Relaxed structures from a DFT study of interstitial H in amorphous In-Zn oxide (In:Zn = 1:1)

They can include metastable forms and reference structures, such as a clean host or a free molecule. Learned potentials proposed many of the starting structures, and made any amorphous part.

A periodic cell (HIn36O90Zn36, charge -1), relaxed in r2SCAN:
163
Lattice="12.7836 0 0 0 12.7836 0 0 0 12.7836" pbc="T T T"
O 2.137 3.752 0.227
O 8.155 5.279 0.218
O 5.328 6.895 0.247
In 10.313 5.591 0.353
Zn 8.66 0.753 0.469
Zn 0.993 2.238 0.51
In 7.489 7.266 0.533
O 10.713 1.007 0.564
Zn 5.986 2.449 0.605
O 9.668 7.708 0.575
In 4.151 12.507 0.582
Zn 1.519 10.308 0.723
O 12.163 6.359 0.822
Zn 5.539 9.722 0.847
O 7.917 2.602 1.049
O 2.434 6.679 0.968
O 10.799 10.4 1.137
In 11.639 8.369 1.217
Zn 10.706 2.833 1.313
In 1.036 5.14 1.411
In 8.709 10.404 1.508
In 11.908 12.351 1.542
O 12.533 3.41 1.647
O 5.411 4.022 1.674
O 7.164 9.033 1.682
O 2.79 11.377 1.738
O 4.201 8.758 1.938
O 0.753 0.888 1.981
O 5.528 11.52 2.033
O 8.479 12.443 1.981
O 0.631 9.229 2.128
O 3.849 1.234 2.166
In 7.724 4.425 2.176
O 9.967 4.438 2.227
Zn 4.956 6.841 2.219
O 6.942 6.492 2.631
In 2.284 7.907 2.706
In 3.951 3.229 2.991
O 2.027 3.861 3.1
In 2.287 0.124 3.25
In 5.728 0.421 3.335
O 0.816 6.422 3.258
In 4.212 10.361 3.291
In 0.273 2.508 3.496
O 11.443 11.753 3.485
Zn 7.018 8.232 3.632
O 11.115 8.393 3.565
O 3.696 6.498 3.679
Zn 12.301 10.017 3.688
O 10.982 1.878 3.844
O 8.671 10.201 3.763
H 1.191 11.421 3.81
In 9.391 12.295 3.786
O 5.462 2.333 4.097
O 8.182 4.017 4.183
In 10.271 3.838 4.324
O 2.777 9.227 4.448
O 4.087 12.226 4.38
In 11.922 6.709 4.472
O 5.614 9.353 4.6
O 7.302 12.621 4.574
O 1.418 1.315 4.795
O 12.498 4.212 4.828
In 1.682 5.229 4.777
Zn 9.694 8.904 4.827
Zn 7.032 10.661 4.883
Zn 8.08 5.854 5.129
Zn 6.697 3.262 5.198
O 10.182 5.862 5.194
Zn 1.671 10.681 5.198
Zn 4.473 5.852 5.287
O 8.047 7.847 5.362
O 6.217 5.178 5.477
O 3.297 4.306 5.599
Zn 11.036 1.17 5.692
O 12.725 9.924 5.709
Zn 4.079 8.572 5.797
O 9.798 12.431 5.793
O 0.531 6.693 6.034
Zn 4.134 12.658 6.265
O 10.451 2.931 6.39
Zn 11.242 11.103 6.363
O 2.357 11.78 6.61
In 7.879 0.094 6.693
O 7.293 2.226 6.729
Zn 12.178 3.812 6.796
Zn 0.675 8.467 6.827
O 10.163 9.481 6.756
O 7.427 10.752 6.782
In 1.332 0.863 6.891
O 12.104 0.093 7
O 4.781 7.1 6.955
O 8.328 4.975 7.145
Zn 10.021 5.997 7.172
O 5.791 12.762 7.207
O 3.494 1.494 7.343
In 8.107 8.883 7.343
O 2.603 8.87 7.35
O 0.911 2.885 7.521
In 6.302 5.54 7.528
In 2.947 3.618 7.566
Zn 5.607 1.893 7.715
In 8.906 3.018 7.837
O 5.081 3.89 8.033
O 2.357 5.593 8.031
O 11.491 5.134 8.128
Zn 2.449 10.667 8.168
O 9.191 0.901 8.256
O 9.224 7.355 8.325
Zn 6.048 11.139 8.364
Zn 11.187 0.664 8.601
In 3.363 7.316 8.588
O 12.557 8.13 8.647
Zn 10.703 8.715 8.581
In 0.499 6.057 8.825
O 6.748 9.27 8.944
O 4.136 11.377 9.031
O 1.428 0.572 9.109
In 3.515 0.744 9.498
O 6.585 5.961 9.517
O 11.456 2.295 9.607
Zn 0.725 2.482 9.631
O 5.405 1.637 9.702
O 8.897 3.962 9.731
Zn 8.541 6.01 9.702
O 2.902 2.955 9.779
O 1.437 10.588 9.831
O 7.266 11.946 9.809
Zn 9.003 0.071 10.033
In 4.923 3.748 10.11
Zn 6.175 7.742 10.107
O 9.826 9.6 10.113
In 11.046 4.3 10.175
O 1.818 7.119 10.247
O 4.303 8.234 10.242
O 0.397 4.49 10.274
O 10.959 12.469 10.437
In 0.703 8.813 10.6
In 7.579 10.124 10.822
In 3.759 10.343 10.831
Zn 6.5 0.583 10.93
O 10.161 6.131 10.902
In 0.986 12.389 10.95
Zn 2.131 4.268 11.188
O 3.858 5.274 11.201
Zn 9.887 8.008 11.314
O 8.358 1.316 11.401
O 7.678 8.057 11.366
Zn 11.269 1.493 11.487
O 3.112 12.406 11.47
O 0.476 1.547 11.574
O 6.173 3.655 11.732
In 10.819 10.747 11.709
In 8.292 3.428 11.754
O 11.849 8.832 11.827
O 5.564 10.417 11.882
In 3.331 7.258 11.975
O 2.392 9.26 12.086
O 10.444 3.59 12.157
O 8.752 11.074 12.264
O 5.71 0.775 12.645
O 0.101 11.446 12.596
Zn 5.095 4.996 12.752

A periodic cell (HIn36O90Zn36, charge -1), relaxed in HSE06:
163
Lattice="12.7836 0 0 0 12.7836 0 0 0 12.7836" pbc="T T T"
O 2.129 3.756 0.247
O 8.153 5.289 0.217
O 5.332 6.911 0.238
In 10.309 5.6 0.343
Zn 8.683 0.784 0.493
Zn 0.987 2.238 0.525
In 7.494 7.274 0.524
O 10.729 1.02 0.568
Zn 6.017 2.466 0.58
O 9.678 7.703 0.565
In 4.124 12.526 0.603
Zn 1.522 10.301 0.72
O 12.156 6.354 0.822
Zn 5.551 9.742 0.859
O 7.931 2.625 1.047
O 2.428 6.688 0.956
O 10.813 10.382 1.125
In 11.654 8.363 1.192
Zn 10.729 2.857 1.309
In 1.035 5.149 1.409
In 8.738 10.39 1.485
In 11.898 12.352 1.54
O 5.412 4.028 1.645
O 12.55 3.421 1.667
O 7.187 9.043 1.66
O 2.778 11.383 1.743
O 4.197 8.772 1.936
O 0.734 0.883 1.997
O 5.5 11.541 2.043
O 8.527 12.414 1.967
O 0.638 9.207 2.118
O 3.805 1.219 2.178
In 7.748 4.445 2.168
O 9.973 4.457 2.224
Zn 4.968 6.861 2.215
O 6.953 6.508 2.615
In 2.293 7.895 2.703
In 3.949 3.215 2.907
O 2.05 3.854 3.116
O 0.826 6.406 3.244
In 2.256 0.114 3.261
In 4.197 10.362 3.287
In 5.684 0.412 3.368
In 0.282 2.515 3.506
O 11.419 11.738 3.464
Zn 7.05 8.252 3.623
O 11.118 8.38 3.568
O 3.712 6.518 3.682
Zn 12.299 10.005 3.676
O 11.001 1.919 3.845
O 8.654 10.172 3.76
H 1.184 11.414 3.809
In 9.367 12.241 3.788
O 5.457 2.346 4.043
O 8.189 4.033 4.171
In 10.276 3.851 4.32
In 11.932 6.704 4.449
O 2.779 9.229 4.438
O 4.06 12.217 4.39
O 5.61 9.357 4.581
O 7.283 12.612 4.563
O 1.393 1.3 4.804
O 12.511 4.21 4.834
In 1.672 5.223 4.772
Zn 9.702 8.892 4.833
Zn 7.02 10.656 4.9
Zn 6.696 3.257 5.166
Zn 8.082 5.851 5.154
O 10.203 5.858 5.187
Zn 1.679 10.672 5.219
Zn 4.467 5.824 5.286
O 8.052 7.848 5.375
O 6.214 5.166 5.493
Zn 11.02 1.184 5.677
O 3.256 4.34 5.654
O 12.725 9.926 5.701
Zn 4.083 8.556 5.777
O 9.781 12.451 5.773
O 0.537 6.704 5.988
Zn 4.112 12.659 6.281
O 10.444 2.945 6.394
Zn 11.25 11.12 6.36
O 2.339 11.79 6.632
In 7.868 0.102 6.677
O 7.275 2.229 6.72
Zn 12.181 3.816 6.802
Zn 0.672 8.451 6.82
O 10.168 9.502 6.758
O 7.443 10.761 6.787
In 1.318 0.865 6.9
O 12.088 0.111 7.001
O 4.759 7.087 6.955
O 8.325 4.982 7.157
Zn 10.04 5.984 7.167
O 5.788 12.758 7.201
In 8.13 8.896 7.346
O 3.486 1.502 7.356
O 2.595 8.871 7.355
O 0.909 2.873 7.534
In 6.282 5.524 7.53
In 2.926 3.627 7.593
Zn 5.594 1.89 7.722
In 8.891 3.02 7.818
O 5.063 3.892 8.064
O 11.51 5.135 8.144
O 2.333 5.596 8.082
O 9.167 0.91 8.248
Zn 2.44 10.663 8.185
O 9.248 7.363 8.299
Zn 6.063 11.15 8.378
Zn 11.164 0.67 8.605
In 3.348 7.319 8.579
Zn 10.721 8.714 8.574
O 12.573 8.113 8.653
In 0.493 6.056 8.886
O 6.778 9.281 8.941
O 4.13 11.366 9.045
O 1.435 0.561 9.122
In 3.506 0.728 9.49
O 6.611 5.993 9.481
O 11.464 2.288 9.628
Zn 0.726 2.471 9.646
O 5.377 1.619 9.71
O 8.912 3.944 9.717
Zn 8.559 5.999 9.659
O 2.888 2.948 9.792
O 1.4 10.595 9.832
O 7.258 11.943 9.835
Zn 8.981 0.089 10.038
In 4.893 3.714 10.125
Zn 6.181 7.755 10.093
O 9.849 9.586 10.113
In 11.043 4.286 10.179
O 4.297 8.223 10.225
O 0.384 4.489 10.307
O 1.817 7.127 10.274
O 10.928 12.461 10.437
In 0.717 8.82 10.601
In 7.59 10.12 10.824
In 3.79 10.336 10.842
O 10.161 6.12 10.89
Zn 6.484 0.581 10.952
In 1.016 12.378 10.968
Zn 2.133 4.267 11.207
O 3.865 5.266 11.202
Zn 9.879 7.998 11.308
O 8.338 1.324 11.417
O 7.679 8.065 11.368
Zn 11.29 1.455 11.485
O 3.124 12.387 11.478
O 0.492 1.524 11.587
In 8.305 3.434 11.745
O 6.194 3.662 11.698
In 10.829 10.736 11.696
O 11.872 8.839 11.823
O 5.585 10.391 11.874
In 3.333 7.256 11.968
O 2.413 9.269 12.071
O 10.434 3.611 12.162
O 8.776 11.041 12.252
O 0.096 11.454 12.599
O 5.667 0.792 12.654
Zn 5.142 5.017 12.724

A periodic cell (HIn36O90Zn36, charge +1), relaxed in r2SCAN:
163
Lattice="12.7836 0 0 0 12.7836 0 0 0 12.7836" pbc="T T T"
O 8.166 5.317 0.191
O 5.329 7.109 0.174
In 10.352 5.628 0.33
O 2.2 3.641 0.35
Zn 8.681 0.841 0.484
Zn 0.848 2.195 0.549
Zn 6.065 2.517 0.503
In 7.569 7.309 0.48
O 10.744 1.083 0.599
O 9.687 7.716 0.551
In 4.354 12.298 0.574
Zn 5.367 9.207 0.667
O 12.194 6.44 0.814
Zn 1.489 10.399 0.756
O 7.945 2.677 1.043
O 2.564 6.564 1.046
O 10.712 10.456 1.182
Zn 10.703 2.889 1.347
In 11.579 8.444 1.279
O 5.374 4.17 1.479
In 0.979 5.204 1.489
In 8.572 10.5 1.458
O 7.115 9.044 1.6
In 11.831 12.382 1.632
O 12.553 3.457 1.668
In 3.571 3.264 1.938
O 2.776 11.349 1.903
O 8.594 12.513 1.976
O 0.727 0.907 2.082
O 3.847 1.221 2.052
O 4.169 8.637 2.075
In 7.769 4.483 2.162
O 10.003 4.514 2.228
Zn 4.884 6.73 2.23
O 0.587 9.319 2.169
O 5.606 11.68 2.235
O 6.879 6.476 2.553
In 2.216 8.002 2.633
O 2.062 3.982 3.141
In 2.356 0.216 3.234
O 0.841 6.519 3.275
In 4.289 10.39 3.295
In 5.609 0.643 3.44
Zn 7.088 8.234 3.519
In 0.308 2.595 3.562
O 11.1 8.371 3.56
O 11.491 11.756 3.587
O 8.624 10.219 3.72
Zn 12.288 9.992 3.764
In 9.362 12.274 3.818
O 11.046 1.948 3.871
O 5.335 2.672 4.004
O 3.791 6.332 4
O 8.202 4.021 4.16
In 10.284 3.876 4.343
O 2.892 9.097 4.415
O 4.006 12.29 4.43
Zn 4.632 4.56 4.457
In 11.904 6.681 4.482
O 5.698 9.283 4.47
O 7.248 12.725 4.583
O 1.532 1.39 4.815
O 12.564 4.314 4.846
In 1.8 5.455 4.842
Zn 9.664 8.915 4.784
Zn 6.975 10.73 4.81
H 2.739 3.073 5.212
Zn 6.806 3.179 5.189
Zn 8.034 5.824 5.169
O 10.17 5.859 5.228
O 8.043 7.814 5.29
Zn 4.415 7.899 5.255
O 6.145 5.129 5.428
O 3.057 3.908 5.622
Zn 11 1.208 5.71
O 0.004 9.971 5.68
Zn 1.978 10.152 5.677
O 9.776 12.46 5.804
O 0.519 6.755 6.036
Zn 11.26 11.138 6.317
Zn 4.084 12.632 6.34
O 10.436 2.979 6.401
O 2.316 11.778 6.636
In 7.848 0.08 6.717
O 10.161 9.498 6.695
O 7.379 10.751 6.711
O 7.259 2.206 6.754
Zn 12.177 3.858 6.789
In 1.316 0.858 6.929
Zn 0.407 8.47 6.944
O 12.087 0.127 7.001
O 8.229 5.012 7.136
O 4.874 7.308 7.055
Zn 9.965 5.99 7.203
In 8.012 8.863 7.224
O 5.755 12.749 7.239
O 3.447 1.494 7.418
In 6.129 5.613 7.441
O 2.256 9.021 7.479
O 0.863 2.885 7.572
Zn 5.55 1.89 7.719
In 8.864 3.051 7.832
In 2.87 3.612 7.768
O 2.371 5.668 7.898
O 5 3.903 7.988
O 11.502 5.173 8.131
O 9.171 0.925 8.259
O 9.133 7.389 8.291
Zn 2.329 10.817 8.311
Zn 5.982 11.136 8.39
In 3.322 7.5 8.461
Zn 10.603 8.731 8.524
Zn 11.163 0.693 8.603
O 12.423 8.086 8.741
In 0.534 6.049 8.832
O 6.744 9.303 8.91
O 4.086 11.409 9.108
O 1.413 0.577 9.159
O 6.484 5.956 9.484
In 3.514 0.761 9.611
O 11.41 2.328 9.615
O 5.415 1.678 9.708
Zn 0.659 2.474 9.655
O 8.909 4.02 9.701
Zn 8.456 6.046 9.672
O 7.258 11.944 9.813
O 2.925 2.965 9.873
Zn 8.995 0.11 10.037
Zn 6.105 7.775 10.04
O 1.377 10.621 9.982
In 4.985 3.812 10.069
In 11.057 4.349 10.15
O 9.879 9.63 10.113
O 1.806 7.148 10.204
O 4.237 8.309 10.24
O 0.446 4.492 10.313
O 10.956 12.506 10.465
In 0.632 8.8 10.62
In 7.806 10.085 10.635
Zn 6.518 0.602 10.92
O 10.14 6.154 10.879
In 3.597 10.36 10.886
In 0.947 12.455 11.031
O 3.857 5.266 11.246
Zn 2.169 4.202 11.265
Zn 10.004 8.019 11.293
O 7.642 8.08 11.298
O 8.393 1.361 11.41
Zn 11.211 1.541 11.49
O 0.43 1.627 11.587
O 3.049 12.46 11.553
In 8.36 3.475 11.715
O 6.264 3.732 11.654
In 10.823 10.817 11.772
In 3.24 7.228 11.918
O 11.818 8.894 11.888
O 10.487 3.64 12.157
O 2.277 9.193 12.18
O 5.164 10.588 12.221
O 8.722 11.097 12.213
O 5.718 0.836 12.617
Zn 5.367 5.215 12.564
O 0.065 11.527 12.692

A periodic cell (HIn36O90Zn36, charge +1), relaxed in HSE06:
163
Lattice="12.7836 0 0 0 12.7836 0 0 0 12.7836" pbc="T T T"
O 8.165 5.326 0.188
O 5.326 7.109 0.18
O 2.178 3.649 0.348
In 10.344 5.632 0.314
Zn 8.689 0.876 0.52
Zn 6.072 2.54 0.512
In 7.572 7.314 0.463
O 9.692 7.712 0.534
O 10.748 1.093 0.609
Zn 0.837 2.191 0.555
In 4.338 12.309 0.593
Zn 5.373 9.205 0.674
O 12.176 6.434 0.809
Zn 1.485 10.402 0.754
O 2.53 6.581 1.016
O 7.943 2.704 1.055
O 10.727 10.437 1.171
Zn 10.723 2.909 1.345
In 11.585 8.434 1.263
In 8.602 10.481 1.429
O 5.33 4.173 1.475
In 0.969 5.213 1.472
O 7.135 9.048 1.577
In 11.818 12.384 1.629
O 12.566 3.467 1.677
In 3.544 3.263 1.912
O 2.76 11.364 1.914
O 8.627 12.478 1.965
O 0.711 0.903 2.093
O 3.82 1.235 2.071
O 4.162 8.637 2.08
In 7.81 4.51 2.163
O 10.012 4.533 2.225
Zn 4.906 6.736 2.238
O 0.589 9.302 2.153
O 5.568 11.701 2.258
O 6.901 6.484 2.543
In 2.217 8 2.616
O 2.069 3.975 3.138
In 2.345 0.227 3.236
O 0.849 6.513 3.245
In 4.271 10.391 3.294
In 5.578 0.637 3.47
Zn 7.113 8.26 3.508
In 0.314 2.605 3.564
O 11.112 8.354 3.555
O 11.463 11.74 3.564
Zn 12.29 9.982 3.749
O 8.61 10.184 3.71
In 9.336 12.221 3.818
O 11.063 1.991 3.872
O 5.356 2.653 4.021
O 3.801 6.315 3.99
O 8.22 4.045 4.156
In 10.296 3.894 4.345
O 2.885 9.102 4.404
O 3.979 12.287 4.438
Zn 4.641 4.542 4.475
In 11.928 6.676 4.467
O 5.689 9.282 4.454
O 7.237 12.712 4.577
O 1.512 1.381 4.814
O 12.579 4.321 4.841
In 1.811 5.451 4.798
Zn 9.676 8.897 4.781
Zn 6.962 10.72 4.822
H 2.73 3.092 5.227
Zn 6.833 3.177 5.181
Zn 8.035 5.826 5.194
O 10.201 5.865 5.222
Zn 4.409 7.897 5.249
O 8.048 7.816 5.3
O 6.15 5.11 5.454
O 3.045 3.923 5.634
Zn 10.989 1.22 5.693
O 0.012 9.966 5.667
Zn 1.98 10.155 5.683
O 9.767 12.477 5.78
O 0.562 6.762 5.981
Zn 11.275 11.152 6.304
O 10.437 2.991 6.405
Zn 4.071 12.636 6.351
In 7.844 0.083 6.7
O 10.174 9.512 6.687
O 7.408 10.758 6.709
O 2.305 11.783 6.653
O 7.257 2.203 6.762
Zn 12.19 3.865 6.788
In 1.309 0.858 6.932
Zn 0.434 8.447 6.931
O 12.08 0.141 6.995
O 4.839 7.272 7.052
O 8.237 5.013 7.15
Zn 9.986 5.98 7.196
In 8.046 8.877 7.219
O 5.759 12.742 7.234
O 3.442 1.498 7.427
In 6.113 5.6 7.453
O 2.267 9.017 7.485
O 0.871 2.877 7.573
Zn 5.549 1.88 7.735
In 8.864 3.047 7.822
In 2.863 3.615 7.778
O 4.987 3.902 8.027
O 2.352 5.66 7.957
O 11.522 5.173 8.143
O 9.157 0.923 8.254
O 9.162 7.398 8.265
Zn 2.333 10.809 8.321
Zn 5.995 11.148 8.408
In 3.313 7.491 8.463
Zn 10.632 8.728 8.506
Zn 11.146 0.689 8.605
O 12.45 8.076 8.735
In 0.531 6.045 8.885
O 6.78 9.312 8.893
O 4.083 11.404 9.125
O 1.411 0.569 9.165
O 6.51 5.994 9.453
In 3.498 0.749 9.605
O 11.411 2.322 9.623
Zn 8.469 6.033 9.627
O 5.388 1.655 9.723
Zn 0.654 2.465 9.659
O 8.916 3.998 9.695
O 2.909 2.956 9.877
O 7.25 11.934 9.851
Zn 8.97 0.134 10.046
Zn 6.109 7.796 10.023
O 1.366 10.626 9.989
In 4.951 3.768 10.093
O 9.909 9.613 10.105
In 11.049 4.334 10.15
O 1.799 7.151 10.232
O 4.228 8.309 10.23
O 0.426 4.489 10.336
O 10.926 12.499 10.465
In 0.647 8.807 10.621
In 7.856 10.075 10.606
O 10.139 6.142 10.865
In 3.598 10.366 10.897
Zn 6.497 0.593 10.957
In 0.965 12.453 11.042
O 3.856 5.263 11.241
Zn 2.163 4.207 11.265
Zn 10.029 8.007 11.289
O 7.62 8.11 11.306
O 8.368 1.369 11.434
Zn 11.215 1.514 11.489
O 0.427 1.608 11.594
O 6.268 3.741 11.64
O 3.045 12.465 11.552
In 8.355 3.48 11.71
In 10.838 10.809 11.763
In 3.242 7.232 11.912
O 11.836 8.898 11.88
O 10.468 3.652 12.158
O 2.284 9.202 12.17
O 8.752 11.062 12.196
O 5.113 10.604 12.262
O 5.676 0.862 12.64
Zn 5.358 5.216 12.562
O 0.055 11.539 12.689

A periodic cell (HIn36O90Zn36, charge +1), relaxed in r2SCAN:
163
Lattice="12.7836 0 0 0 12.7836 0 0 0 12.7836" pbc="T T T"
O 8.172 5.299 0.184
O 5.34 7.079 0.207
In 10.355 5.612 0.333
O 2.26 3.629 0.357
Zn 8.671 0.803 0.46
Zn 0.9 2.205 0.546
Zn 6.076 2.491 0.484
In 7.585 7.293 0.491
O 9.698 7.707 0.55
In 4.429 12.267 0.54
O 10.754 1.052 0.595
Zn 5.373 9.171 0.649
O 12.186 6.425 0.843
Zn 1.513 10.344 0.772
O 7.97 2.652 1.023
O 2.53 6.569 1.024
O 10.72 10.443 1.183
Zn 10.675 2.867 1.315
In 11.594 8.433 1.285
O 5.431 4.144 1.463
In 0.99 5.191 1.472
In 8.578 10.49 1.458
O 12.539 3.444 1.597
O 7.123 9.038 1.598
In 11.837 12.363 1.635
O 2.823 11.335 1.849
O 3.896 1.228 1.981
In 3.629 3.289 2.001
O 8.614 12.502 1.98
O 0.741 0.916 2.146
O 4.18 8.635 2.064
In 7.765 4.455 2.152
O 10.004 4.483 2.229
O 0.619 9.277 2.188
O 5.63 11.667 2.242
Zn 4.952 6.73 2.277
O 6.944 6.476 2.562
In 2.259 7.935 2.679
In 2.431 0.214 3.123
O 2.022 3.948 3.097
O 0.853 6.471 3.305
In 4.305 10.372 3.285
In 5.646 0.631 3.429
In 0.272 2.636 3.5
Zn 7.123 8.245 3.52
O 11.106 8.364 3.562
O 11.52 11.739 3.59
O 8.638 10.197 3.724
Zn 12.316 9.968 3.766
In 9.383 12.249 3.82
O 11.069 1.921 3.885
O 3.818 6.373 3.942
O 5.314 2.639 3.975
O 8.196 3.996 4.151
In 10.272 3.857 4.345
O 2.91 9.108 4.421
O 3.98 12.305 4.401
In 11.899 6.667 4.476
O 5.713 9.278 4.468
Zn 4.522 4.548 4.642
O 7.27 12.701 4.582
O 1.658 1.515 4.838
O 12.522 4.278 4.84
Zn 9.678 8.898 4.799
Zn 6.99 10.713 4.819
In 1.759 5.383 4.888
H 2.292 2.255 5.039
Zn 8.032 5.816 5.142
Zn 6.773 3.173 5.156
O 10.16 5.848 5.219
Zn 4.431 7.878 5.243
O 8.05 7.808 5.302
O 6.142 5.126 5.405
O 2.99 3.936 5.624
Zn 10.989 1.203 5.729
O 0.004 9.954 5.691
Zn 1.974 10.134 5.683
O 9.792 12.439 5.807
O 0.477 6.728 6.058
Zn 11.265 11.117 6.323
Zn 4.075 12.629 6.323
O 10.426 2.969 6.405
O 2.3 11.777 6.631
In 7.854 0.072 6.711
O 7.259 2.195 6.721
O 10.166 9.483 6.71
O 7.391 10.743 6.721
Zn 12.172 3.835 6.805
O 12.097 0.121 7.005
Zn 0.402 8.442 6.954
In 1.315 0.826 7.062
O 8.229 5.008 7.12
O 4.878 7.296 7.05
Zn 9.972 5.977 7.197
In 8.02 8.85 7.236
O 5.752 12.741 7.213
O 3.436 1.464 7.419
In 6.141 5.607 7.426
O 2.255 9.006 7.48
O 0.853 2.86 7.591
Zn 5.554 1.881 7.7
In 2.881 3.623 7.686
In 8.843 3.048 7.819
O 5.023 3.884 7.961
O 2.364 5.669 7.963
O 11.504 5.157 8.142
O 9.177 0.922 8.249
O 9.142 7.371 8.296
Zn 2.356 10.792 8.307
Zn 5.995 11.124 8.372
In 3.327 7.484 8.464
Zn 10.604 8.716 8.543
Zn 11.164 0.696 8.61
O 12.426 8.083 8.76
In 0.529 6.042 8.872
O 6.748 9.288 8.914
O 4.101 11.399 9.095
O 1.433 0.569 9.213
O 6.489 5.934 9.477
In 3.54 0.764 9.617
O 11.441 2.309 9.634
O 5.435 1.677 9.693
Zn 0.692 2.487 9.692
O 8.915 4.008 9.69
Zn 8.464 6.031 9.673
O 2.935 2.971 9.839
O 7.276 11.929 9.79
Zn 9.016 0.078 10.022
In 4.991 3.824 10.039
Zn 6.114 7.754 10.036
O 1.398 10.62 9.983
O 9.869 9.614 10.129
In 11.059 4.329 10.153
O 1.802 7.145 10.236
O 4.247 8.29 10.237
O 0.449 4.482 10.352
O 10.97 12.482 10.461
In 0.646 8.804 10.628
In 7.787 10.076 10.656
Zn 6.555 0.608 10.883
O 10.146 6.141 10.882
In 3.631 10.343 10.873
In 0.99 12.429 11.073
O 3.88 5.267 11.238
Zn 2.204 4.193 11.269
Zn 10.012 8.005 11.3
O 7.634 8.068 11.308
O 8.431 1.347 11.383
Zn 11.23 1.512 11.494
O 3.103 12.452 11.548
O 0.454 1.595 11.612
O 6.266 3.705 11.633
In 8.363 3.458 11.704
In 10.825 10.803 11.774
In 3.244 7.217 11.925
O 11.83 8.89 11.895
O 10.483 3.627 12.15
O 2.311 9.197 12.17
O 5.228 10.551 12.187
O 8.724 11.104 12.216
O 5.832 0.78 12.622
Zn 5.386 5.196 12.556
O 0.094 11.507 12.724

A periodic cell (HIn36O90Zn36, charge +1), relaxed in HSE06:
163
Lattice="12.7836 0 0 0 12.7836 0 0 0 12.7836" pbc="T T T"
O 8.169 5.308 0.181
O 5.338 7.085 0.203
O 2.227 3.641 0.348
In 10.347 5.615 0.321
Zn 8.681 0.838 0.496
Zn 0.88 2.204 0.549
Zn 6.084 2.513 0.491
In 7.589 7.3 0.473
O 9.704 7.702 0.535
O 10.76 1.063 0.605
In 4.409 12.28 0.559
Zn 5.381 9.17 0.657
O 12.172 6.419 0.838
Zn 1.511 10.343 0.771
O 7.967 2.679 1.034
O 2.511 6.579 1.007
O 10.736 10.423 1.173
Zn 10.69 2.889 1.311
In 11.603 8.422 1.273
In 8.61 10.469 1.429
O 5.389 4.149 1.458
In 0.982 5.203 1.463
O 12.546 3.459 1.606
O 7.144 9.043 1.575
In 11.825 12.364 1.632
O 2.805 11.351 1.859
O 3.868 1.248 1.997
In 3.594 3.293 1.954
O 8.65 12.466 1.968
O 4.172 8.64 2.068
O 0.727 0.915 2.159
In 7.796 4.482 2.152
O 10.009 4.503 2.226
O 0.623 9.258 2.176
Zn 4.962 6.732 2.273
O 5.589 11.692 2.266
O 6.956 6.485 2.547
In 2.265 7.93 2.672
In 2.422 0.226 3.122
O 2.028 3.944 3.091
O 0.863 6.465 3.286
In 4.288 10.373 3.283
In 5.616 0.627 3.463
In 0.276 2.649 3.499
Zn 7.14 8.265 3.507
O 11.118 8.347 3.558
O 11.496 11.726 3.568
O 8.627 10.166 3.714
Zn 12.318 9.96 3.752
In 9.358 12.198 3.82
O 11.083 1.964 3.885
O 3.827 6.363 3.932
O 5.344 2.62 3.997
O 8.212 4.021 4.147
In 10.281 3.875 4.346
O 2.904 9.115 4.411
O 3.95 12.306 4.409
In 11.92 6.664 4.465
O 5.706 9.278 4.451
Zn 4.532 4.531 4.645
O 7.262 12.688 4.576
O 1.644 1.518 4.839
O 12.534 4.285 4.838
Zn 9.688 8.88 4.794
Zn 6.98 10.703 4.83
In 1.767 5.376 4.859
H 2.275 2.251 5.043
Zn 6.803 3.174 5.157
Zn 8.03 5.818 5.168
O 10.188 5.854 5.214
Zn 4.43 7.872 5.235
O 8.053 7.81 5.309
O 6.145 5.109 5.432
O 2.988 3.962 5.64
Zn 10.979 1.213 5.711
O 0.014 9.952 5.677
Zn 1.978 10.137 5.691
O 9.786 12.453 5.783
O 0.51 6.735 6.013
Zn 11.279 11.13 6.31
Zn 4.061 12.636 6.335
O 10.427 2.979 6.407
In 7.851 0.074 6.695
O 7.259 2.191 6.735
O 10.18 9.495 6.7
O 7.418 10.749 6.719
O 2.29 11.781 6.651
Zn 12.181 3.839 6.805
Zn 0.426 8.425 6.943
O 12.092 0.136 6.999
O 4.849 7.263 7.047
In 1.309 0.824 7.077
O 8.235 5.005 7.134
Zn 9.989 5.965 7.19
In 8.051 8.861 7.228
O 5.755 12.731 7.208
O 3.429 1.466 7.431
In 6.125 5.592 7.44
O 2.266 9.002 7.487
O 0.861 2.851 7.592
Zn 5.555 1.87 7.719
In 2.876 3.628 7.689
In 8.845 3.044 7.812
O 5.011 3.882 8.001
O 2.349 5.663 8.011
O 9.165 0.918 8.244
O 11.523 5.156 8.152
O 9.169 7.379 8.271
Zn 2.36 10.783 8.321
Zn 6.009 11.134 8.389
In 3.321 7.474 8.462
Zn 10.633 8.711 8.523
Zn 11.149 0.692 8.611
O 12.453 8.072 8.756
In 0.527 6.037 8.915
O 6.784 9.294 8.896
O 4.099 11.393 9.114
O 1.43 0.559 9.219
O 6.514 5.972 9.45
In 3.525 0.752 9.616
O 11.44 2.305 9.641
Zn 8.476 6.023 9.634
O 5.408 1.652 9.71
Zn 0.687 2.481 9.695
O 8.922 3.989 9.684
O 2.918 2.963 9.843
O 7.27 11.917 9.825
Zn 8.994 0.101 10.032
Zn 6.116 7.775 10.022
O 1.387 10.622 9.992
In 4.955 3.779 10.065
O 9.905 9.595 10.12
In 11.051 4.316 10.153
O 4.235 8.291 10.225
O 1.794 7.141 10.264
O 0.428 4.48 10.367
O 10.944 12.474 10.463
In 0.661 8.806 10.628
In 7.846 10.062 10.621
Zn 6.535 0.594 10.918
O 10.147 6.129 10.87
In 3.63 10.347 10.886
In 1.005 12.427 11.083
O 3.881 5.263 11.235
Zn 2.194 4.205 11.262
Zn 10.046 7.992 11.298
O 7.613 8.096 11.314
O 8.407 1.354 11.408
Zn 11.235 1.487 11.491
O 3.095 12.457 11.547
O 0.45 1.578 11.617
O 6.271 3.714 11.618
In 8.358 3.463 11.699
In 10.842 10.795 11.766
In 3.246 7.218 11.92
O 11.852 8.894 11.89
O 10.465 3.639 12.151
O 2.316 9.2 12.162
O 5.17 10.571 12.231
O 8.757 11.065 12.198
Zn 5.386 5.2 12.55
O 5.784 0.807 12.64
O 0.086 11.519 12.724
